Relaxed structures from a DFT study of [CH3][N]1[SiH]2[N]([CH3])[C]12[CH3] adsorbed on Ir(111)

They can include metastable forms and reference structures, such as a clean host or a free molecule. Learned potentials proposed many of the starting structures, and made any amorphous part.

A slab (C4H10Ir96N2Si), relaxed in rev-vdW-DF2 with the first 64 atoms held:
113
Lattice="10.9144 0 0 -5.4572 9.4522 0 0 0 30" pbc="T T F"
Ir 1.364 0.788 6
Ir 4.093 0.788 6
Ir 6.822 0.788 6
Ir 9.55 0.788 6
Ir 0 3.151 6
Ir 2.729 3.151 6
Ir 5.457 3.151 6
Ir 8.186 3.151 6
Ir -1.364 5.514 6
Ir 1.364 5.514 6
Ir 4.093 5.514 6
Ir 6.822 5.514 6
Ir -2.729 7.877 6
Ir 0 7.877 6
Ir 2.729 7.877 6
Ir 5.457 7.877 6
Ir 0 0 8.228
Ir 2.729 0 8.228
Ir 5.457 0 8.228
Ir 8.186 0 8.228
Ir -1.364 2.363 8.228
Ir 1.364 2.363 8.228
Ir 4.093 2.363 8.228
Ir 6.822 2.363 8.228
Ir -2.729 4.726 8.228
Ir 0 4.726 8.228
Ir 2.729 4.726 8.228
Ir 5.457 4.726 8.228
Ir -4.093 7.089 8.228
Ir -1.364 7.089 8.228
Ir 1.364 7.089 8.228
Ir 4.093 7.089 8.228
Ir 0 1.575 10.456
Ir 2.729 1.575 10.456
Ir 5.457 1.575 10.456
Ir 8.186 1.575 10.456
Ir -1.364 3.938 10.456
Ir 1.364 3.938 10.456
Ir 4.093 3.938 10.456
Ir 6.822 3.938 10.456
Ir -2.729 6.301 10.456
Ir 0 6.301 10.456
Ir 2.729 6.301 10.456
Ir 5.457 6.301 10.456
Ir -4.093 8.665 10.456
Ir -1.364 8.665 10.456
Ir 1.364 8.665 10.456
Ir 4.093 8.665 10.456
Ir 1.364 0.788 12.684
Ir 4.093 0.788 12.684
Ir 6.822 0.788 12.684
Ir 9.55 0.788 12.684
Ir 0 3.151 12.684
Ir 2.729 3.151 12.684
Ir 5.457 3.151 12.684
Ir 8.186 3.151 12.684
Ir -1.364 5.514 12.684
Ir 1.364 5.514 12.684
Ir 4.093 5.514 12.684
Ir 6.822 5.514 12.684
Ir -2.729 7.877 12.684
Ir 0 7.877 12.684
Ir 2.729 7.877 12.684
Ir 5.457 7.877 12.684
Ir 2.737 0.002 14.894
Ir 5.46 0.001 14.932
Ir 6.825 2.348 14.896
Ir -1.363 2.359 14.896
Ir 1.375 2.358 14.904
Ir 4.099 2.353 14.897
Ir -2.724 4.725 14.906
Ir 0.005 4.73 14.895
Ir 2.735 4.721 14.902
Ir 5.464 4.718 14.898
Ir -4.084 7.087 14.897
Ir -1.351 7.097 14.903
Ir 1.368 7.105 14.925
Ir 4.097 7.086 14.897
Ir -5.45 9.449 14.902
Ir 2.719 9.443 14.92
Ir 0.008 1.572 17.082
Ir 2.717 1.585 17.083
Ir 8.215 1.589 17.068
Ir -1.348 3.933 17.084
Ir 1.374 3.933 17.083
Ir 4.112 3.934 17.083
Ir 6.831 3.93 17.086
Ir -2.72 6.29 17.082
Ir 0.011 6.269 17.067
Ir 2.758 6.272 17.08
Ir 5.475 6.291 17.083
Ir -4.087 8.653 17.081
Ir -1.395 8.652 17.144
Ir 4.132 8.654 17.076
Ir 5.469 1.607 17.163
Ir 1.426 8.634 17.189
Si 4.994 0.117 19.092
N 1.268 8.888 19.425
H 7.966 1.12 19.592
H -2.127 6.638 19.743
H 2.479 6.48 19.862
H 3.322 9.032 19.967
C 7.838 0.139 20.08
C 0.787 7.739 20.094
H 4.564 0.975 20.244
N -0.503 7.863 20.158
C 1.678 6.666 20.599
C -1.471 6.89 20.597
H 1.131 5.73 20.764
H -1.002 5.967 20.965
H 7.609 0.296 21.149
H -2.095 7.332 21.388
H 2.15 6.977 21.546

A slab (C4H10Ir96N2Si), relaxed in rev-vdW-DF2 with the first 64 atoms held:
113
Lattice="10.9144 0 0 -5.4572 9.4522 0 0 0 30" pbc="T T F"
Ir 1.364 0.788 6
Ir 4.093 0.788 6
Ir 6.822 0.788 6
Ir 9.55 0.788 6
Ir 0 3.151 6
Ir 2.729 3.151 6
Ir 5.457 3.151 6
Ir 8.186 3.151 6
Ir -1.364 5.514 6
Ir 1.364 5.514 6
Ir 4.093 5.514 6
Ir 6.822 5.514 6
Ir -2.729 7.877 6
Ir 0 7.877 6
Ir 2.729 7.877 6
Ir 5.457 7.877 6
Ir 0 0 8.228
Ir 2.729 0 8.228
Ir 5.457 0 8.228
Ir 8.186 0 8.228
Ir -1.364 2.363 8.228
Ir 1.364 2.363 8.228
Ir 4.093 2.363 8.228
Ir 6.822 2.363 8.228
Ir -2.729 4.726 8.228
Ir 0 4.726 8.228
Ir 2.729 4.726 8.228
Ir 5.457 4.726 8.228
Ir -4.093 7.089 8.228
Ir -1.364 7.089 8.228
Ir 1.364 7.089 8.228
Ir 4.093 7.089 8.228
Ir 0 1.575 10.456
Ir 2.729 1.575 10.456
Ir 5.457 1.575 10.456
Ir 8.186 1.575 10.456
Ir -1.364 3.938 10.456
Ir 1.364 3.938 10.456
Ir 4.093 3.938 10.456
Ir 6.822 3.938 10.456
Ir -2.729 6.301 10.456
Ir 0 6.301 10.456
Ir 2.729 6.301 10.456
Ir 5.457 6.301 10.456
Ir -4.093 8.665 10.456
Ir -1.364 8.665 10.456
Ir 1.364 8.665 10.456
Ir 4.093 8.665 10.456
Ir 1.364 0.788 12.684
Ir 4.093 0.788 12.684
Ir 6.822 0.788 12.684
Ir 9.55 0.788 12.684
Ir 0 3.151 12.684
Ir 2.729 3.151 12.684
Ir 5.457 3.151 12.684
Ir 8.186 3.151 12.684
Ir -1.364 5.514 12.684
Ir 1.364 5.514 12.684
Ir 4.093 5.514 12.684
Ir 6.822 5.514 12.684
Ir -2.729 7.877 12.684
Ir 0 7.877 12.684
Ir 2.729 7.877 12.684
Ir 5.457 7.877 12.684
Ir 5.456 0.011 14.894
Ir 8.186 0.003 14.899
Ir -1.364 2.362 14.894
Ir 1.376 2.363 14.892
Ir 4.103 2.384 14.927
Ir 6.819 2.369 14.893
Ir -2.726 4.726 14.892
Ir 0.004 4.725 14.901
Ir 5.468 4.717 14.915
Ir -1.378 7.082 14.893
Ir 1.369 7.083 14.89
Ir 4.108 7.073 14.907
Ir 6.808 7.071 14.935
Ir -5.455 9.446 14.897
Ir -2.727 9.449 14.893
Ir 2.772 4.704 14.953
Ir 5.474 1.544 17.066
Ir 0.01 1.565 17.081
Ir 2.717 1.553 17.075
Ir 8.204 1.55 17.081
Ir -1.334 3.931 17.079
Ir 1.332 3.919 17.078
Ir 6.905 3.896 17.143
Ir -2.701 6.305 17.087
Ir -0.006 6.308 17.076
Ir 2.679 6.346 17.054
Ir -4.08 8.675 17.086
Ir -1.357 8.661 17.076
Ir 1.364 8.666 17.077
Ir 4.096 8.676 17.076
Ir 5.454 6.326 17.15
Ir 4.014 3.95 17.381
N 5.196 5.838 19.228
Si 6.291 4.32 19.254
C 3.986 4.967 19.275
N 4.555 3.672 19.449
H 2.459 6.395 19.804
H 1.967 4.701 19.945
H 4.485 1.674 20.046
H 2.903 2.491 20.046
H 4.537 7.7 20.003
C 2.805 5.393 20.098
H 6.288 7.402 20.073
C 5.302 6.934 20.202
C 3.97 2.617 20.274
H 6.946 4.272 20.606
H 3.078 5.406 21.169
H 5.205 6.557 21.235
H 4.104 2.867 21.341

A slab (C4H10Ir96N2Si), relaxed in rev-vdW-DF2 with the first 64 atoms held:
113
Lattice="10.9144 0 0 -5.4572 9.4522 0 0 0 30" pbc="T T F"
Ir 1.364 0.788 6
Ir 4.093 0.788 6
Ir 6.822 0.788 6
Ir 9.55 0.788 6
Ir 0 3.151 6
Ir 2.729 3.151 6
Ir 5.457 3.151 6
Ir 8.186 3.151 6
Ir -1.364 5.514 6
Ir 1.364 5.514 6
Ir 4.093 5.514 6
Ir 6.822 5.514 6
Ir -2.729 7.877 6
Ir 0 7.877 6
Ir 2.729 7.877 6
Ir 5.457 7.877 6
Ir 0 0 8.228
Ir 2.729 0 8.228
Ir 5.457 0 8.228
Ir 8.186 0 8.228
Ir -1.364 2.363 8.228
Ir 1.364 2.363 8.228
Ir 4.093 2.363 8.228
Ir 6.822 2.363 8.228
Ir -2.729 4.726 8.228
Ir 0 4.726 8.228
Ir 2.729 4.726 8.228
Ir 5.457 4.726 8.228
Ir -4.093 7.089 8.228
Ir -1.364 7.089 8.228
Ir 1.364 7.089 8.228
Ir 4.093 7.089 8.228
Ir 0 1.575 10.456
Ir 2.729 1.575 10.456
Ir 5.457 1.575 10.456
Ir 8.186 1.575 10.456
Ir -1.364 3.938 10.456
Ir 1.364 3.938 10.456
Ir 4.093 3.938 10.456
Ir 6.822 3.938 10.456
Ir -2.729 6.301 10.456
Ir 0 6.301 10.456
Ir 2.729 6.301 10.456
Ir 5.457 6.301 10.456
Ir -4.093 8.665 10.456
Ir -1.364 8.665 10.456
Ir 1.364 8.665 10.456
Ir 4.093 8.665 10.456
Ir 1.364 0.788 12.684
Ir 4.093 0.788 12.684
Ir 6.822 0.788 12.684
Ir 9.55 0.788 12.684
Ir 0 3.151 12.684
Ir 2.729 3.151 12.684
Ir 5.457 3.151 12.684
Ir 8.186 3.151 12.684
Ir -1.364 5.514 12.684
Ir 1.364 5.514 12.684
Ir 4.093 5.514 12.684
Ir 6.822 5.514 12.684
Ir -2.729 7.877 12.684
Ir 0 7.877 12.684
Ir 2.729 7.877 12.684
Ir 5.457 7.877 12.684
Ir 0.003 0.001 14.899
Ir 2.729 0.008 14.899
Ir 5.46 0.003 14.904
Ir -1.354 2.365 14.894
Ir 1.376 2.377 14.918
Ir 4.091 2.361 14.898
Ir 6.824 2.365 14.895
Ir -2.725 4.727 14.905
Ir 0.024 4.72 14.907
Ir 2.733 4.712 14.927
Ir 5.458 4.73 14.896
Ir -1.358 7.089 14.895
Ir 1.383 7.074 14.915
Ir 4.078 7.07 14.938
Ir 6.814 7.086 14.894
Ir 2.735 9.446 14.897
Ir 0.001 1.577 17.082
Ir 2.738 1.561 17.083
Ir 5.479 1.559 17.079
Ir 8.202 1.569 17.078
Ir -1.358 3.928 17.074
Ir 4.178 3.912 17.132
Ir 6.866 3.934 17.081
Ir -2.724 6.307 17.078
Ir -0.033 6.321 17.059
Ir 5.492 6.312 17.092
Ir -4.084 8.662 17.078
Ir -1.362 8.667 17.081
Ir 1.372 8.677 17.076
Ir 4.11 8.684 17.087
Ir 1.346 3.964 17.238
Ir 2.706 6.316 17.168
H 2.523 1.758 19.201
N 2.55 5.78 19.207
C 1.636 4.553 19.341
Si 3.961 4.594 19.313
H -0.243 5.595 19.643
N 2.586 3.705 20.038
H -0.287 3.87 20.03
H 1.432 7.395 20.02
C 0.337 4.773 20.091
H 3.205 7.573 20.068
C 2.382 2.309 20.198
C 2.379 6.86 20.193
H 4.982 4.989 20.328
H 1.361 2.065 20.528
H 3.123 1.885 20.89
H 0.537 4.999 21.153
H 2.398 6.447 21.215

A slab (C4H10Ir96N2Si), relaxed in rev-vdW-DF2 with the first 64 atoms held:
113
Lattice="10.9144 0 0 -5.4572 9.4522 0 0 0 30" pbc="T T F"
Ir 1.364 0.788 6
Ir 4.093 0.788 6
Ir 6.822 0.788 6
Ir 9.55 0.788 6
Ir 0 3.151 6
Ir 2.729 3.151 6
Ir 5.457 3.151 6
Ir 8.186 3.151 6
Ir -1.364 5.514 6
Ir 1.364 5.514 6
Ir 4.093 5.514 6
Ir 6.822 5.514 6
Ir -2.729 7.877 6
Ir 0 7.877 6
Ir 2.729 7.877 6
Ir 5.457 7.877 6
Ir 0 0 8.228
Ir 2.729 0 8.228
Ir 5.457 0 8.228
Ir 8.186 0 8.228
Ir -1.364 2.363 8.228
Ir 1.364 2.363 8.228
Ir 4.093 2.363 8.228
Ir 6.822 2.363 8.228
Ir -2.729 4.726 8.228
Ir 0 4.726 8.228
Ir 2.729 4.726 8.228
Ir 5.457 4.726 8.228
Ir -4.093 7.089 8.228
Ir -1.364 7.089 8.228
Ir 1.364 7.089 8.228
Ir 4.093 7.089 8.228
Ir 0 1.575 10.456
Ir 2.729 1.575 10.456
Ir 5.457 1.575 10.456
Ir 8.186 1.575 10.456
Ir -1.364 3.938 10.456
Ir 1.364 3.938 10.456
Ir 4.093 3.938 10.456
Ir 6.822 3.938 10.456
Ir -2.729 6.301 10.456
Ir 0 6.301 10.456
Ir 2.729 6.301 10.456
Ir 5.457 6.301 10.456
Ir -4.093 8.665 10.456
Ir -1.364 8.665 10.456
Ir 1.364 8.665 10.456
Ir 4.093 8.665 10.456
Ir 1.364 0.788 12.684
Ir 4.093 0.788 12.684
Ir 6.822 0.788 12.684
Ir 9.55 0.788 12.684
Ir 0 3.151 12.684
Ir 2.729 3.151 12.684
Ir 5.457 3.151 12.684
Ir 8.186 3.151 12.684
Ir -1.364 5.514 12.684
Ir 1.364 5.514 12.684
Ir 4.093 5.514 12.684
Ir 6.822 5.514 12.684
Ir -2.729 7.877 12.684
Ir 0 7.877 12.684
Ir 2.729 7.877 12.684
Ir 5.457 7.877 12.684
Ir -1.357 2.352 14.895
Ir 1.361 2.354 14.901
Ir 4.101 2.358 14.899
Ir 6.83 2.351 14.899
Ir -2.724 4.718 14.898
Ir 0.003 4.72 14.901
Ir 2.735 4.728 14.897
Ir 5.463 4.726 14.907
Ir -4.092 7.087 14.899
Ir -1.358 7.088 14.893
Ir 1.374 7.102 14.924
Ir 4.092 7.095 14.892
Ir -2.728 9.449 14.903
Ir 0.021 9.444 14.926
Ir 2.737 9.448 14.935
Ir 5.454 9.449 14.895
Ir 0.037 1.579 17.082
Ir 2.74 1.571 17.083
Ir 5.448 1.587 17.07
Ir 8.207 1.608 17.142
Ir -1.352 3.94 17.084
Ir 1.38 3.931 17.081
Ir 4.104 3.928 17.083
Ir 6.834 3.938 17.081
Ir -2.717 6.291 17.081
Ir -0.004 6.277 17.075
Ir 2.754 6.268 17.069
Ir 5.468 6.299 17.087
Ir -1.379 8.649 17.079
Ir -4.08 8.653 17.087
Ir 1.334 8.632 17.187
Ir 4.142 8.635 17.166
Si 8.565 0.344 19.088
N 1.646 8.641 19.418
H 2.477 6.722 19.59
H 6.848 3.253 19.746
H -1.043 8.789 19.861
H 0.736 6.795 19.965
C 6.349 0.182 20.088
C 1.694 7.327 20.076
H 9.519 0.297 20.244
N 7.104 1.234 20.157
C 6.746 2.558 20.601
C -0.484 9.4 20.592
H 4.432 0.888 20.747
H 5.716 2.611 20.978
H 1.943 7.449 21.145
H 7.448 2.877 21.386
H -0.448 8.846 21.545

A slab (C4H10Ir96N2Si), relaxed in rev-vdW-DF2 with the first 64 atoms held:
113
Lattice="10.9144 0 0 -5.4572 9.4522 0 0 0 30" pbc="T T F"
Ir 1.364 0.788 6
Ir 4.093 0.788 6
Ir 6.822 0.788 6
Ir 9.55 0.788 6
Ir 0 3.151 6
Ir 2.729 3.151 6
Ir 5.457 3.151 6
Ir 8.186 3.151 6
Ir -1.364 5.514 6
Ir 1.364 5.514 6
Ir 4.093 5.514 6
Ir 6.822 5.514 6
Ir -2.729 7.877 6
Ir 0 7.877 6
Ir 2.729 7.877 6
Ir 5.457 7.877 6
Ir 0 0 8.228
Ir 2.729 0 8.228
Ir 5.457 0 8.228
Ir 8.186 0 8.228
Ir -1.364 2.363 8.228
Ir 1.364 2.363 8.228
Ir 4.093 2.363 8.228
Ir 6.822 2.363 8.228
Ir -2.729 4.726 8.228
Ir 0 4.726 8.228
Ir 2.729 4.726 8.228
Ir 5.457 4.726 8.228
Ir -4.093 7.089 8.228
Ir -1.364 7.089 8.228
Ir 1.364 7.089 8.228
Ir 4.093 7.089 8.228
Ir 0 1.575 10.456
Ir 2.729 1.575 10.456
Ir 5.457 1.575 10.456
Ir 8.186 1.575 10.456
Ir -1.364 3.938 10.456
Ir 1.364 3.938 10.456
Ir 4.093 3.938 10.456
Ir 6.822 3.938 10.456
Ir -2.729 6.301 10.456
Ir 0 6.301 10.456
Ir 2.729 6.301 10.456
Ir 5.457 6.301 10.456
Ir -4.093 8.665 10.456
Ir -1.364 8.665 10.456
Ir 1.364 8.665 10.456
Ir 4.093 8.665 10.456
Ir 1.364 0.788 12.684
Ir 4.093 0.788 12.684
Ir 6.822 0.788 12.684
Ir 9.55 0.788 12.684
Ir 0 3.151 12.684
Ir 2.729 3.151 12.684
Ir 5.457 3.151 12.684
Ir 8.186 3.151 12.684
Ir -1.364 5.514 12.684
Ir 1.364 5.514 12.684
Ir 4.093 5.514 12.684
Ir 6.822 5.514 12.684
Ir -2.729 7.877 12.684
Ir 0 7.877 12.684
Ir 2.729 7.877 12.684
Ir 5.457 7.877 12.684
Ir 5.465 0.004 14.907
Ir 8.19 0.003 14.904
Ir -1.364 2.363 14.901
Ir 1.371 2.36 14.901
Ir 4.102 2.362 14.9
Ir 6.827 2.369 14.911
Ir 0 4.721 14.904
Ir 2.742 4.722 14.908
Ir 5.472 4.718 14.911
Ir 8.184 4.718 14.911
Ir -4.088 7.082 14.9
Ir -1.364 7.08 14.906
Ir 1.371 7.085 14.896
Ir 4.103 7.08 14.908
Ir -5.451 9.448 14.901
Ir -2.723 9.449 14.901
Ir 8.215 1.546 17.082
Ir 0.021 1.563 17.087
Ir 2.741 1.566 17.086
Ir 5.455 1.556 17.087
Ir -1.325 3.929 17.082
Ir 1.382 3.93 17.086
Ir 4.095 3.93 17.085
Ir -2.713 6.313 17.087
Ir 0.019 6.296 17.08
Ir 2.739 6.296 17.087
Ir 5.466 6.304 17.085
Ir -4.078 8.658 17.086
Ir -1.35 8.656 17.087
Ir 1.379 8.651 17.08
Ir 4.109 8.654 17.086
Ir 6.833 3.932 17.208
Si 7.286 3.661 19.415
H 6.567 0.504 19.901
H -1.296 5.901 19.902
N 7.939 2.056 20.084
N -1.919 3.926 20.089
H -0.025 1.603 20.204
H 0.029 4.753 20.155
H 2.777 9.414 20.155
C 7.495 0.724 20.447
C -1.004 4.993 20.448
C 9.086 2.641 20.462
H 6.388 4.165 20.504
C -0.645 1.97 21.046
H 7.297 0.656 21.53
H -1.047 5.198 21.532
H -0.037 2.664 21.639
H 9.983 1.105 21.658

A slab (C4H10Ir96N2Si), relaxed in rev-vdW-DF2 with the first 64 atoms held:
113
Lattice="10.9144 0 0 -5.4572 9.4522 0 0 0 30" pbc="T T F"
Ir 1.364 0.788 6
Ir 4.093 0.788 6
Ir 6.822 0.788 6
Ir 9.55 0.788 6
Ir 0 3.151 6
Ir 2.729 3.151 6
Ir 5.457 3.151 6
Ir 8.186 3.151 6
Ir -1.364 5.514 6
Ir 1.364 5.514 6
Ir 4.093 5.514 6
Ir 6.822 5.514 6
Ir -2.729 7.877 6
Ir 0 7.877 6
Ir 2.729 7.877 6
Ir 5.457 7.877 6
Ir 0 0 8.228
Ir 2.729 0 8.228
Ir 5.457 0 8.228
Ir 8.186 0 8.228
Ir -1.364 2.363 8.228
Ir 1.364 2.363 8.228
Ir 4.093 2.363 8.228
Ir 6.822 2.363 8.228
Ir -2.729 4.726 8.228
Ir 0 4.726 8.228
Ir 2.729 4.726 8.228
Ir 5.457 4.726 8.228
Ir -4.093 7.089 8.228
Ir -1.364 7.089 8.228
Ir 1.364 7.089 8.228
Ir 4.093 7.089 8.228
Ir 0 1.575 10.456
Ir 2.729 1.575 10.456
Ir 5.457 1.575 10.456
Ir 8.186 1.575 10.456
Ir -1.364 3.938 10.456
Ir 1.364 3.938 10.456
Ir 4.093 3.938 10.456
Ir 6.822 3.938 10.456
Ir -2.729 6.301 10.456
Ir 0 6.301 10.456
Ir 2.729 6.301 10.456
Ir 5.457 6.301 10.456
Ir -4.093 8.665 10.456
Ir -1.364 8.665 10.456
Ir 1.364 8.665 10.456
Ir 4.093 8.665 10.456
Ir 1.364 0.788 12.684
Ir 4.093 0.788 12.684
Ir 6.822 0.788 12.684
Ir 9.55 0.788 12.684
Ir 0 3.151 12.684
Ir 2.729 3.151 12.684
Ir 5.457 3.151 12.684
Ir 8.186 3.151 12.684
Ir -1.364 5.514 12.684
Ir 1.364 5.514 12.684
Ir 4.093 5.514 12.684
Ir 6.822 5.514 12.684
Ir -2.729 7.877 12.684
Ir 0 7.877 12.684
Ir 2.729 7.877 12.684
Ir 5.457 7.877 12.684
Ir 5.472 0.004 14.896
Ir 8.189 0.013 14.92
Ir 1.372 2.36 14.902
Ir 4.105 2.363 14.897
Ir 6.822 2.36 14.932
Ir 9.538 2.352 14.925
Ir -0.001 4.72 14.895
Ir 2.738 4.719 14.904
Ir 5.459 4.718 14.894
Ir 8.185 4.711 14.903
Ir -4.087 7.082 14.897
Ir -1.361 7.086 14.906
Ir 1.369 7.09 14.896
Ir 4.099 7.084 14.902
Ir -5.453 9.451 14.897
Ir -2.719 9.45 14.898
Ir 0.04 1.565 17.08
Ir 2.742 1.562 17.083
Ir -1.332 3.945 17.067
Ir 1.374 3.933 17.083
Ir 4.078 3.944 17.083
Ir 6.817 3.972 17.144
Ir -2.715 6.3 17.082
Ir 0.012 6.29 17.084
Ir 2.736 6.296 17.082
Ir 5.47 6.303 17.081
Ir 1.367 8.633 17.068
Ir 4.121 8.636 17.076
Ir -4.075 8.654 17.083
Ir -1.352 8.661 17.086
Ir 5.435 1.55 17.163
Ir 8.243 1.538 17.189
Si 6.487 2.708 19.092
N 7.942 1.548 19.424
H 1.646 9.085 19.592
H -2.705 5.61 19.741
H -0.277 1.713 19.852
H 3.386 9.149 19.968
C 7.888 0.234 20.08
C 8.698 2.539 20.094
H 5.53 2.651 20.244
N 7.945 3.594 20.159
C -0.842 2.302 20.597
C -2.61 4.918 20.599
H -0.307 3.242 20.776
H -1.582 4.97 20.983
H 7.638 0.355 21.148
H 7.599 5.244 21.378
H -0.875 1.724 21.535
